Relaxed crystal structures

La3Ni4Ga2 (C2/m), relaxed in r2SCAN:
{"group": "C2/m", "cell": {"a": 10.28, "b": 4.215, "c": 8.213, "beta": 98.59}, "sites": [["La", "2a", 0, 0, 0], ["La", "4i", 0.3769, 0, 0.6195], ["Ni", "4i", 0.0852, 0, 0.6408], ["Ni", "4i", 0.2566, 0, 0.9124], ["Ga", "4i", 0.3236, 0, 0.2106]]}

LaZn2Ga2 (I4/mmm), relaxed in r2SCAN:
{"group": "I4/mmm", "cell": {"a": 4.293, "c": 10.564}, "sites": [["La", "2a", 0, 0, 0], ["Zn", "4d", 0, 0.5, 0.25], ["Ga", "4e", 0, 0, 0.3814]]}

LaGaSi (P-6m2), relaxed in r2SCAN:
{"group": "P-6m2", "cell": {"a": 4.175, "c": 4.47}, "sites": [["La", "1a", 0, 0, 0], ["Si", "1d", "1/3", "2/3", 0.5], ["Ga", "1f", "2/3", "1/3", 0.5]]}

LaCu4Ga (Cmmm), relaxed in r2SCAN:
{"group": "Cmmm", "cell": {"a": 5.213, "b": 8.955, "c": 4.141}, "sites": [["La", "2a", 0, 0, 0], ["Cu", "4i", 0, 0.3309, 0], ["Cu", "4f", 0.25, 0.25, 0.5], ["Ga", "2c", 0.5, 0, 0.5]]}

LaCu2Ga2 (I4/mmm), relaxed in PBEsol:
{"group": "I4/mmm", "cell": {"a": 4.319, "c": 9.592}, "sites": [["La", "2a", 0, 0, 0], ["Cu", "4d", 0, 0.5, 0.25], ["Ga", "4e", 0, 0, 0.37]]}

LaMg2Ga2 (I4/mmm), relaxed in PBEsol:
{"group": "I4/mmm", "cell": {"a": 4.385, "c": 11.615}, "sites": [["La", "2a", 0, 0, 0], ["Mg", "4d", 0, 0.5, 0.25], ["Ga", "4e", 0, 0, 0.3945]]}

LaZn3Ga (I4mm), relaxed in PBEsol:
{"group": "I4mm", "cell": {"a": 4.264, "c": 10.372}, "sites": [["La", "2a", 0, 0, 0], ["Zn", "2a", 0, 0, 0.623], ["Ga", "2a", 0, 0, 0.3861], ["Zn", "4b", 0, 0.5, 0.2517]]}

LaZn4Ga (Cmmm), relaxed in r2SCAN:
{"group": "Cmmm", "cell": {"a": 5.35, "b": 9.693, "c": 4.185}, "sites": [["La", "2a", 0, 0, 0], ["Zn", "4i", 0, 0.3224, 0], ["Zn", "4f", 0.25, 0.25, 0.5], ["Ga", "2c", 0.5, 0, 0.5]]}

LaZn4Ga (P-6m2), relaxed in PBEsol:
{"group": "P-6m2", "cell": {"a": 5.444, "c": 4.149}, "sites": [["La", "1a", 0, 0, 0], ["Ga", "1c", "1/3", "2/3", 0], ["Zn", "1e", "2/3", "1/3", 0], ["Zn", "3k", 0.5021, 0.4979, 0.5]]}

LaBe2Ga2 (I4/mmm), relaxed in PBEsol:
{"group": "I4/mmm", "cell": {"a": 4.107, "c": 9.806}, "sites": [["La", "2a", 0, 0, 0], ["Be", "4d", 0, 0.5, 0.25], ["Ga", "4e", 0, 0, 0.3691]]}
